Relaxed crystal structures

Li2ZrSiO5 (P4/nmm), relaxed in r2SCAN:
{"group": "P4/nmm", "origin": 2, "cell": {"a": 6.758, "c": 4.309}, "sites": [["Li", "4d", 0, 0, 0], ["Zr", "2c", 0.25, 0.25, 0.391], ["Si", "2b", 0.75, 0.25, 0.5], ["O", "2c", 0.25, 0.25, 0.8372], ["O", "8i", 0.25, 0.5525, 0.2834]]}

Li2TiSiO5 (C2/c), relaxed in r2SCAN:
{"group": "C2/c", "cell": {"a": 7.583, "b": 7.718, "c": 7.268, "beta": 119.68}, "sites": [["Li", "8f", 0.3258, 0.2726, 0.245], ["Ti", "4b", 0, 0.5, 0], ["Si", "4e", 0, 0.1274, 0.25], ["O", "8f", 0.2001, 0.0057, 0.3484], ["O", "8f", 0.0111, 0.2534, 0.0747], ["O", "4e", 0, 0.5818, 0.25]]}

Li2TiSiO5 (P-1), relaxed in r2SCAN:
{"group": "P-1", "cell": {"a": 5.264, "b": 5.33, "c": 7.336, "alpha": 109.38, "beta": 111.75, "gamma": 89.19}, "sites": [["Li", "2i", 0.0619, 0.6574, 0.2307], ["Li", "2i", 0.5685, 0.9264, 0.3558], ["Ti", "1e", 0.5, 0.5, 0], ["Ti", "1h", 0.5, 0.5, 0.5], ["Si", "2i", 0.9028, 0.1563, 0.2682], ["O", "2i", 0.2375, 0.1528, 0.3678], ["O", "2i", 0.7516, 0.8474, 0.1578], ["O", "2i", 0.8187, 0.3244, 0.1117], ["O", "2i", 0.7901, 0.2825, 0.4586], ["O", "2i", 0.4119, 0.5563, 0.2413]]}

Li2TiSiO5 (P1), relaxed in r2SCAN:
{"group": "P1", "cell": {"a": 5.27, "b": 5.333, "c": 7.398, "alpha": 109.5, "beta": 112.07, "gamma": 89.02}, "sites": [["Li", "1a", 0.0619, 0.6574, 0.2307], ["Li", "1a", 0.9435, 0.3446, 0.7621], ["Li", "1a", 0.5712, 0.9308, 0.3568], ["Li", "1a", 0.4408, 0.0765, 0.6479], ["Ti", "1a", 0.4965, 0.5052, 0.0106], ["Ti", "1a", 0.5046, 0.5006, 0.5108], ["Si", "1a", 0.9031, 0.1589, 0.2666], ["Si", "1a", 0.0995, 0.8464, 0.7277], ["O", "1a", 0.2387, 0.1574, 0.3665], ["O", "1a", 0.7642, 0.8499, 0.6279], ["O", "1a", 0.7533, 0.8496, 0.1576], ["O", "1a", 0.2509, 0.1553, 0.8388], ["O", "1a", 0.8176, 0.3256, 0.11], ["O", "1a", 0.1844, 0.6773, 0.8819], ["O", "1a", 0.7913, 0.2862, 0.4554], ["O", "1a", 0.2131, 0.7215, 0.5392], ["O", "1a", 0.4101, 0.5606, 0.2352], ["O", "1a", 0.5944, 0.447, 0.7545]]}

Li2ZrSiO5 (P-1), relaxed in r2SCAN:
{"group": "P-1", "cell": {"a": 5.559, "b": 5.513, "c": 7.764, "alpha": 109.31, "beta": 111.52, "gamma": 90.37}, "sites": [["Li", "2i", 0.0679, 0.6696, 0.2418], ["Li", "2i", 0.6354, 0.9057, 0.3816], ["Zr", "1e", 0.5, 0.5, 0], ["Zr", "1h", 0.5, 0.5, 0.5], ["Si", "2i", 0.8963, 0.1592, 0.2729], ["O", "2i", 0.2124, 0.1667, 0.3742], ["O", "2i", 0.7658, 0.8522, 0.1634], ["O", "2i", 0.82, 0.3321, 0.134], ["O", "2i", 0.7814, 0.2619, 0.4493], ["O", "2i", 0.4028, 0.5827, 0.245]]}

Li2TiSiO5 (P-1), relaxed in r2SCAN:
{"group": "P-1", "cell": {"a": 6.283, "b": 7.432, "c": 5.53, "alpha": 70.47, "beta": 77.03, "gamma": 117.89}, "sites": [["Li", "2i", 0.5533, 0.1733, 0.0382], ["Li", "2i", 0.0977, 0.7294, 0.4437], ["Ti", "2i", 0.1427, 0.3958, -0.0552], ["Si", "2i", 0.6804, 0.8537, 0.3958], ["O", "2i", 0.4872, 0.8758, 0.2625], ["O", "2i", 0.9274, 0.119, 0.3125], ["O", "2i", 0.8203, 0.7419, 0.2747], ["O", "2i", 0.4922, 0.3225, 0.2499], ["O", "2i", 0.0718, 0.5496, 0.1794]]}

Li2TiSiO5 (P-1), relaxed in r2SCAN:
{"group": "P-1", "cell": {"a": 5.405, "b": 8.587, "c": 6.392, "alpha": 60.1, "beta": 128.32, "gamma": 120.99}, "sites": [["Li", "2i", 1.0247, 0.2189, 0.4687], ["Li", "2i", 0.7151, 0.3629, 0.939], ["Ti", "2i", 0.0935, 0.1951, 0.9612], ["Si", "2i", 0.5779, 0.3708, 0.378], ["O", "2i", 0.9563, 0.9658, 0.1872], ["O", "2i", 0.5855, 0.2652, 0.2277], ["O", "2i", 0.1772, 0.3428, 0.1966], ["O", "2i", 0.7548, 0.5963, 0.3222], ["O", "2i", 0.3092, 0.7359, 0.2958]]}

Li2TiGeO5 (P-1), relaxed in r2SCAN:
{"group": "P-1", "cell": {"a": 5.35, "b": 5.426, "c": 7.403, "alpha": 109.92, "beta": 111.18, "gamma": 89.02}, "sites": [["Li", "2i", 0.0693, 0.6554, 0.2153], ["Li", "2i", 0.5781, 0.9211, 0.361], ["Ti", "1e", 0.5, 0.5, 0], ["Ti", "1h", 0.5, 0.5, 0.5], ["Ge", "2i", 0.9092, 0.1627, 0.2661], ["O", "2i", 0.2593, 0.1478, 0.3685], ["O", "2i", 0.7476, 0.8374, 0.1578], ["O", "2i", 0.8241, 0.3269, 0.0919], ["O", "2i", 0.7964, 0.2944, 0.4741], ["O", "2i", 0.4239, 0.5475, 0.2427]]}

Li2TiGeO5 (P1), relaxed in r2SCAN:
{"group": "P1", "cell": {"a": 5.358, "b": 5.431, "c": 7.464, "alpha": 110.09, "beta": 111.53, "gamma": 88.79}, "sites": [["Li", "1a", 0.0693, 0.6554, 0.2153], ["Li", "1a", 0.937, 0.3495, 0.7767], ["Li", "1a", 0.5803, 0.9262, 0.3586], ["Li", "1a", 0.4284, 0.0835, 0.6379], ["Ti", "1a", 0.4983, 0.5053, 0.0083], ["Ti", "1a", 0.5061, 0.5023, 0.5092], ["Ge", "1a", 0.9108, 0.1654, 0.2626], ["Ge", "1a", 0.0941, 0.8413, 0.7278], ["O", "1a", 0.2617, 0.1527, 0.3657], ["O", "1a", 0.7433, 0.8548, 0.6248], ["O", "1a", 0.7506, 0.8399, 0.1558], ["O", "1a", 0.2551, 0.1667, 0.8359], ["O", "1a", 0.8235, 0.3288, 0.0888], ["O", "1a", 0.1803, 0.6768, 0.8998], ["O", "1a", 0.7989, 0.2985, 0.4689], ["O", "1a", 0.2078, 0.7101, 0.5218], ["O", "1a", 0.4229, 0.5518, 0.235], ["O", "1a", 0.5832, 0.4567, 0.752]]}

Li2TiSiO5 (P-1), relaxed in PBEsol:
{"group": "P-1", "cell": {"a": 5.271, "b": 5.326, "c": 7.339, "alpha": 109.41, "beta": 111.84, "gamma": 89.23}, "sites": [["Li", "2i", 0.0622, 0.6567, 0.2304], ["Li", "2i", 0.5678, 0.9255, 0.3552], ["Ti", "1e", 0.5, 0.5, 0], ["Ti", "1h", 0.5, 0.5, 0.5], ["Si", "2i", 0.9034, 0.1571, 0.2689], ["O", "2i", 0.2391, 0.152, 0.3683], ["O", "2i", 0.7507, 0.8464, 0.158], ["O", "2i", 0.8179, 0.3242, 0.1104], ["O", "2i", 0.7903, 0.2842, 0.4599], ["O", "2i", 0.4124, 0.5537, 0.2408]]}
